Relaxed structures from a DFT study of interstitial F in amorphous In-Ga-Zn oxide (In:Ga:Zn = 3:1:1)

They can include metastable forms and reference structures, such as a clean host or a free molecule. Learned potentials proposed many of the starting structures, and made any amorphous part.

A periodic cell (FGa14In42O98Zn14, charge -1), relaxed in r2SCAN:
169
Lattice="13.0672 0 0 0 13.0672 0 0 0 13.0672" pbc="T T T"
O 4.234 11.197 0.02
Ga 5.405 2.19 0.236
Ga 0.011 8.672 0.328
O 0.253 10.434 0.449
Ga 12.558 3.794 0.473
O 6.566 9.5 0.494
O 7.145 2.715 0.729
O 6.684 6.494 0.825
O 1.191 3.061 0.874
O 11.862 2.004 0.954
In 2.467 7.153 1.01
O 9.334 0.992 1.2
F 5.125 4.074 1.287
In 7.965 8.139 1.284
In 4.626 9.553 1.298
O 2.426 0.203 1.441
O 9.219 4.276 1.433
Zn 4.233 12.487 1.406
O 5.464 0.844 1.487
In 9.672 11.33 1.471
In 2.932 4.027 1.569
In 7.187 4.67 1.582
In 0.374 12.212 1.674
O 11.913 4.932 1.811
O 0.513 7.893 1.873
In 7.443 0.915 2.09
Ga 10.906 1.089 2.24
O 9.529 9.367 2.184
O 11.331 12.347 2.171
O 7.871 11.861 2.42
O 2.145 5.721 2.49
O 3.144 8.581 2.525
Ga 10.126 5.247 2.692
O 8.751 6.741 2.779
O 4.921 11.11 2.783
In 0.136 6.148 3.061
O 6.726 8.758 3.06
Zn 1.194 9.258 3.122
Ga 6.733 10.591 3.121
O 3.505 2.859 3.164
O 0.371 0.697 3.289
O 0.972 11.074 3.323
In 2.412 1.147 3.37
O 6.617 4.812 3.519
O 11.206 6.53 3.84
O 10.887 1.898 3.867
In 9.837 8.202 3.942
O 7.633 1.519 4.033
In 6.894 6.816 4.193
O 9.549 4.443 4.335
In 12.833 2.417 4.495
O 0.162 4.529 4.516
O 0.96 7.76 4.454
In 3.089 7.817 4.62
Zn 0.281 12.198 4.684
O 3.652 0.25 4.764
O 4.909 6.955 4.831
Zn 4.269 3.008 4.866
In 7.614 3.582 4.864
O 6.545 11.139 4.931
In 4.365 11.406 4.907
O 11.226 9.28 5.059
Zn 7.312 13.009 5.074
O 1.609 2.006 5.323
O 3.244 9.752 5.371
In 11.167 5.096 5.49
O 8.166 8.02 5.504
O 11.763 12.771 5.615
In 10.228 1.33 5.838
O 9.107 12.609 5.806
O 5.85 2.814 5.877
Zn 12.716 8.205 5.888
In 10.531 11.027 5.896
O 3.364 4.188 6.119
O 6.944 5.482 6.059
O 11.583 3.101 6.213
In 1.395 5.067 6.156
Zn 7.22 9.633 6.178
O 1.118 11.995 6.499
O 8.441 2.505 6.621
In 4.797 5.812 6.565
O 12.629 6.262 6.57
O 2.663 6.738 6.561
In 2.466 0.639 6.67
O 6.674 0.105 6.99
O 8.824 10.298 7.139
O 3.725 11.95 7.112
O 9.924 5.59 7.248
In 2.353 10.357 7.163
Ga 6.632 1.946 7.268
In 7.932 6.616 7.434
O 0.725 9.041 7.375
O 5.932 10.093 7.549
Zn 9.399 3.809 7.626
Zn 8.368 12.184 7.616
In 12.485 12.741 7.72
O 11.304 11.052 7.826
O 10.941 1.161 7.928
Zn 5.458 11.94 7.933
O 3.647 1.846 7.974
Zn 12.361 2.648 7.962
Ga 3.256 3.666 8.037
O 0.759 1.277 8.116
O 1.454 4.148 8.088
O 5.665 7.266 8.078
Zn 1.815 7.462 8.159
O 11.154 8.323 8.164
O 4.681 4.772 8.389
In 11.654 6.286 8.453
Ga 9.588 9.264 8.474
O 3.175 8.9 8.618
Ga 5.06 8.926 8.633
O 8.472 7.891 8.949
In 12.529 9.775 8.877
O 6.377 2.131 9.077
O 11.974 4.12 9.249
O 7.348 5.365 9.212
O 9.423 3.24 9.4
O 0.501 6.719 9.436
O 8.58 12.789 9.373
Zn 9.79 1.303 9.543
O 0.354 11.836 9.542
Ga 5.512 6.012 9.575
O 5.219 12.585 9.749
Zn 1.228 0.57 9.856
In 4.304 1.523 9.924
O 9.774 10.133 10.087
O 2.965 3.413 10.22
In 0.832 3.942 10.165
In 7.371 3.525 10.357
O 10.715 6.185 10.425
O 5.097 9.667 10.402
O 3.91 6.567 10.521
Ga 10.479 4.277 10.581
In 7.009 0.277 10.712
In 8.469 6.62 10.739
O 10.724 0.114 10.827
O 6.479 7.345 10.927
O 12.469 9.384 10.895
Ga 9.46 11.781 10.919
O 2.817 0.334 10.991
In 3.05 8.405 10.974
O 2.321 10.32 10.975
O 0.535 2.005 11.068
In 3.998 11.513 11.092
O 8.339 1.81 11.311
O 5.581 4.596 11.259
In 12.738 6.748 11.362
In 6.912 9.493 11.525
In 0.503 11.127 11.543
O 7.659 11.502 11.524
O 5.56 1.506 11.596
Ga 3.784 4.235 11.628
O 8.746 4.67 11.582
In 10.512 9.166 11.819
O 11.046 3.237 12.019
O 0.189 4.838 11.996
In 11.873 1.202 12.07
O 8.675 8.249 12.189
O 1.337 7.775 12.314
In 5.26 6.523 12.429
O 10.226 11.074 12.581
O 0.348 12.935 12.692
In 1.94 1.41 12.752
O 3.644 2.736 12.878
O 11.598 7.735 12.858
O 3.995 8.142 12.94
In 9.16 2.803 12.998
O 3.37 5.433 12.993

A periodic cell (FGa14In42O98Zn14, charge -1), relaxed in HSE06:
169
Lattice="13.0672 0 0 0 13.0672 0 0 0 13.0672" pbc="T T T"
O 4.236 11.189 0.018
Ga 5.422 2.154 0.216
Ga 0.02 8.671 0.305
O 0.243 10.434 0.439
Ga 12.566 3.794 0.472
O 6.561 9.489 0.511
O 7.111 2.747 0.737
O 1.211 3.071 0.836
O 6.687 6.493 0.805
O 11.894 2.007 0.957
In 2.46 7.141 0.999
O 9.327 1.081 1.211
In 7.956 8.127 1.296
In 4.618 9.55 1.291
O 2.431 0.212 1.444
F 5.099 4.138 1.35
O 9.191 4.314 1.412
Zn 4.234 12.479 1.407
O 5.502 0.808 1.457
In 9.687 11.29 1.5
In 2.936 4.025 1.569
In 7.162 4.686 1.599
In 0.362 12.215 1.668
O 11.913 4.925 1.811
O 0.51 7.881 1.848
In 7.456 0.917 2.09
O 11.315 12.373 2.131
Ga 10.903 1.115 2.228
O 9.524 9.349 2.201
O 7.887 11.856 2.415
O 2.116 5.708 2.454
O 3.142 8.569 2.516
Ga 10.113 5.252 2.683
O 8.751 6.746 2.787
O 4.926 11.091 2.777
In 0.131 6.145 3.051
O 6.74 8.754 3.072
Zn 1.199 9.25 3.091
Ga 6.739 10.587 3.113
O 3.479 2.864 3.178
O 0.378 0.701 3.287
O 0.924 11.062 3.299
In 2.406 1.151 3.369
O 6.654 4.825 3.544
O 11.208 6.529 3.832
O 10.913 1.873 3.884
O 7.628 1.511 4.024
In 9.827 8.192 3.953
In 6.891 6.823 4.221
O 9.567 4.435 4.324
O 0.971 7.755 4.434
In 12.835 2.424 4.504
O 0.163 4.53 4.535
In 3.09 7.828 4.615
O 3.618 0.217 4.743
Zn 0.29 12.202 4.678
O 4.896 6.953 4.835
Zn 4.285 3.054 4.861
In 7.636 3.574 4.864
O 6.537 11.136 4.922
In 4.369 11.4 4.891
O 11.206 9.271 5.069
Zn 7.331 13 5.08
O 1.588 1.986 5.329
O 3.245 9.758 5.355
In 11.174 5.108 5.476
O 8.173 8.016 5.501
O 11.763 12.738 5.624
In 10.247 1.287 5.834
O 9.122 12.583 5.811
O 5.873 2.809 5.864
Zn 12.729 8.207 5.872
In 10.539 11.003 5.931
O 3.36 4.211 6.121
O 6.926 5.498 6.074
O 11.547 3.113 6.233
In 1.391 5.087 6.173
Zn 7.226 9.629 6.193
O 1.129 11.999 6.495
O 8.47 2.49 6.598
In 4.785 5.847 6.586
O 12.621 6.265 6.569
O 2.648 6.752 6.558
In 2.471 0.632 6.659
O 6.692 0.107 6.995
In 2.359 10.363 7.142
O 3.729 11.951 7.085
O 9.943 5.558 7.245
O 8.832 10.289 7.161
Ga 6.663 1.949 7.255
O 0.72 9.071 7.368
In 7.957 6.55 7.456
Zn 9.574 3.71 7.59
O 5.939 10.095 7.567
Zn 8.374 12.177 7.627
In 12.504 12.73 7.716
O 11.319 11.059 7.843
O 10.959 1.15 7.923
Zn 5.451 11.946 7.923
O 3.626 1.851 7.976
Zn 12.398 2.639 7.953
Ga 3.252 3.67 8.025
O 0.769 1.259 8.115
O 1.454 4.149 8.094
O 5.644 7.278 8.094
Zn 1.816 7.498 8.161
O 11.148 8.329 8.187
O 4.649 4.798 8.392
In 11.649 6.295 8.451
Ga 9.575 9.245 8.496
O 3.171 8.942 8.606
Ga 5.054 8.939 8.648
O 8.489 7.846 8.941
In 12.527 9.768 8.879
O 6.373 2.146 9.056
O 11.991 4.106 9.25
O 7.321 5.376 9.227
O 9.438 3.227 9.391
O 0.473 6.77 9.425
O 8.579 12.794 9.385
Zn 9.806 1.288 9.549
Ga 5.496 6.027 9.58
O 0.356 11.842 9.551
O 5.207 12.589 9.744
Zn 1.224 0.561 9.867
In 4.3 1.518 9.908
O 9.74 10.126 10.101
O 2.957 3.407 10.243
In 0.833 3.91 10.175
In 7.38 3.536 10.318
O 10.724 6.169 10.413
O 5.098 9.676 10.417
O 3.92 6.622 10.52
Ga 10.486 4.269 10.575
In 7.003 0.286 10.697
In 8.46 6.623 10.754
O 10.685 0.122 10.886
O 6.487 7.36 10.946
O 12.452 9.434 10.893
Ga 9.434 11.775 10.94
O 2.824 0.344 10.999
In 3.067 8.433 11
O 2.334 10.334 10.995
O 0.527 1.991 11.077
In 4.006 11.526 11.1
O 8.287 1.843 11.316
O 5.57 4.606 11.25
In 12.742 6.733 11.35
In 0.513 11.132 11.543
O 7.625 11.506 11.507
O 5.538 1.48 11.578
Ga 3.796 4.206 11.648
O 8.748 4.674 11.551
In 6.905 9.494 11.551
In 10.507 9.17 11.817
O 11.025 3.224 12.023
O 0.173 4.828 11.977
In 11.873 1.204 12.086
O 8.678 8.248 12.197
O 1.339 7.773 12.3
In 5.254 6.519 12.422
O 10.171 11.048 12.602
O 0.353 12.935 12.695
In 1.946 1.406 12.756
O 11.613 7.742 12.817
O 3.672 2.727 12.906
In 9.122 2.845 12.982
O 3.367 5.428 12.977
O 3.993 8.13 12.957
